Relaxed crystal structures

SrLaBr5 (P21/m), relaxed in r2SCAN+rVV10:
{"group": "P2_1/m", "cell": {"a": 7.888, "b": 4.44, "c": 13.52, "beta": 88.35}, "sites": [["Sr", "2e", 0.0572, 0.25, 0.1484], ["La", "2e", 0.5723, 0.25, 0.6557], ["Br", "2e", 0.1633, 0.25, 0.9282], ["Br", "2e", 0.3095, 0.25, 0.4844], ["Br", "2e", 0.6573, 0.25, 0.2845], ["Br", "2e", 0.6423, 0.25, 0.8674], ["Br", "2e", 0.9451, 0.25, 0.6728]]}

Cs2NaLaBr6 (Fm-3m), relaxed in r2SCAN+rVV10:
{"group": "Fm-3m", "cell": {"a": 11.466}, "sites": [["Cs", "8c", 0.25, 0.25, 0.25], ["Na", "4b", 0.5, 0.5, 0.5], ["La", "4a", 0, 0, 0], ["Br", "24e", 0.2529, 0, 0]]}

BaLaAgBr6 (P-6), relaxed in r2SCAN+rVV10:
{"group": "P-6", "cell": {"a": 8.137, "c": 4.671}, "sites": [["Ag", "1a", 0, 0, 0], ["La", "1c", "1/3", "2/3", 0], ["Ba", "1f", "2/3", "1/3", 0.5], ["Br", "3j", 0.3592, 0.2903, 0], ["Br", "3k", 0.6047, 0.6999, 0.5]]}

TlBaLaBr6 (P-6), relaxed in r2SCAN+rVV10:
{"group": "P-6", "cell": {"a": 8.457, "c": 4.535}, "sites": [["Tl", "1a", 0, 0, 0], ["Ba", "1c", "1/3", "2/3", 0], ["La", "1f", "2/3", "1/3", 0.5], ["Br", "3j", 0.4172, 0.0932, 0], ["Br", "3k", 0.0654, 0.7106, 0.5]]}

RbBaLaBr6 (P-6), no spin, relaxed in r2SCAN+rVV10:
{"group": "P-6", "cell": {"a": 8.534, "c": 4.536}, "sites": [["Rb", "1a", 0, 0, 0], ["Ba", "1c", "1/3", "2/3", 0], ["La", "1f", "2/3", "1/3", 0.5], ["Br", "3j", 0.4205, 0.0941, 0], ["Br", "3k", 0.0665, 0.7085, 0.5]]}

LaIBr2 (P21/m), relaxed in r2SCAN+rVV10:
{"group": "P2_1/m", "cell": {"a": 8.266, "b": 4.58, "c": 8.515, "beta": 124.35}, "sites": [["La", "2e", 0.3345, 0.25, 0.6717], ["I", "2e", 0.3451, 0.25, 0.271], ["Br", "2e", 0.6959, 0.25, 0.1002], ["Br", "2e", 0.9169, 0.25, 0.6032]]}

TlRaLaBr6 (P-6), relaxed in r2SCAN+rVV10:
{"group": "P-6", "cell": {"a": 8.523, "c": 4.575}, "sites": [["Tl", "1a", 0, 0, 0], ["Ra", "1c", "1/3", "2/3", 0], ["La", "1f", "2/3", "1/3", 0.5], ["Br", "3j", 0.4187, 0.0966, 0], ["Br", "3k", 0.0586, 0.7101, 0.5]]}

LaAcI2Br4 (Pm), relaxed in r2SCAN+rVV10:
{"group": "Pm", "cell": {"a": 8.101, "b": 4.675, "c": 8.454, "beta": 119.59}, "sites": [["La", "1a", 0.333, 0, 0.667], ["Ac", "1b", 0.6715, 0.5, 0.333], ["I", "1b", 0.6488, 0.5, 0.7323], ["I", "1b", 0.272, 0.5, 0.9171], ["Br", "1b", 0.105, 0.5, 0.4019], ["Br", "1a", 0.3953, 0, 0.3234], ["Br", "1a", 0.6967, 0, 0.0927], ["Br", "1a", 0.9173, 0, 0.5948]]}

Ra2LaI2Br5 (P21/m), relaxed in r2SCAN+rVV10:
{"group": "P2_1/m", "cell": {"a": 8.58, "b": 4.779, "c": 18.249, "beta": 106.71}, "sites": [["La", "2e", 0.5396, 0.75, 0.1379], ["Ra", "2e", 0.1219, 0.25, 0.2789], ["Ra", "2e", 0.7071, 0.25, 0.4244], ["I", "2e", 0.3347, 0.25, 0.021], ["Br", "2e", 0.7722, 0.25, 0.1407], ["I", "2e", 0.1484, 0.75, 0.1423], ["Br", "2e", 0.4852, 0.25, 0.2425], ["Br", "2e", 0.8336, 0.75, 0.3063], ["Br", "2e", 0.116, 0.25, 0.4582], ["Br", "2e", 0.406, 0.75, 0.3985]]}

Ra2LaI2Br5 (P21/m), relaxed in r2SCAN+rVV10:
{"group": "P2_1/m", "cell": {"a": 8.526, "b": 4.804, "c": 18.477, "beta": 103.48}, "sites": [["La", "2e", 0.549, 0.75, 0.1328], ["Ra", "2e", 0.1128, 0.25, 0.2718], ["Ra", "2e", 0.7148, 0.25, 0.4354], ["I", "2e", 0.3353, 0.25, 0.0284], ["Br", "2e", 0.7859, 0.25, 0.1298], ["Br", "2e", 0.1866, 0.75, 0.1584], ["I", "2e", 0.5066, 0.25, 0.2483], ["Br", "2e", 0.853, 0.75, 0.3047], ["Br", "2e", 0.1147, 0.25, 0.4524], ["Br", "2e", 0.4205, 0.75, 0.4024]]}

Ra2LaI2Br5 (P21/m), relaxed in r2SCAN+rVV10:
{"group": "P2_1/m", "cell": {"a": 8.73, "b": 4.876, "c": 17.714, "beta": 104.79}, "sites": [["La", "2e", 0.5562, 0.75, 0.1274], ["Ra", "2e", 0.1436, 0.25, 0.2575], ["Ra", "2e", 0.7287, 0.25, 0.4265], ["Br", "2e", 0.3721, 0.25, 0.0308], ["Br", "2e", 0.7919, 0.25, 0.1204], ["Br", "2e", 0.208, 0.75, 0.1424], ["Br", "2e", 0.515, 0.25, 0.2364], ["I", "2e", 0.8574, 0.75, 0.2965], ["Br", "2e", 0.1199, 0.25, 0.452], ["I", "2e", 0.4128, 0.75, 0.3921]]}

Ra2LaI2Br5 (P21/m), relaxed in r2SCAN+rVV10:
{"group": "P2_1/m", "cell": {"a": 8.529, "b": 4.868, "c": 18.106, "beta": 104.87}, "sites": [["La", "2e", 0.5503, 0.75, 0.1366], ["Ra", "2e", 0.1411, 0.25, 0.2716], ["Ra", "2e", 0.709, 0.25, 0.4312], ["I", "2e", 0.338, 0.25, 0.0271], ["Br", "2e", 0.7881, 0.25, 0.1333], ["Br", "2e", 0.1958, 0.75, 0.1573], ["Br", "2e", 0.5068, 0.25, 0.2434], ["I", "2e", 0.8491, 0.75, 0.306], ["Br", "2e", 0.1202, 0.25, 0.4551], ["Br", "2e", 0.4138, 0.75, 0.397]]}
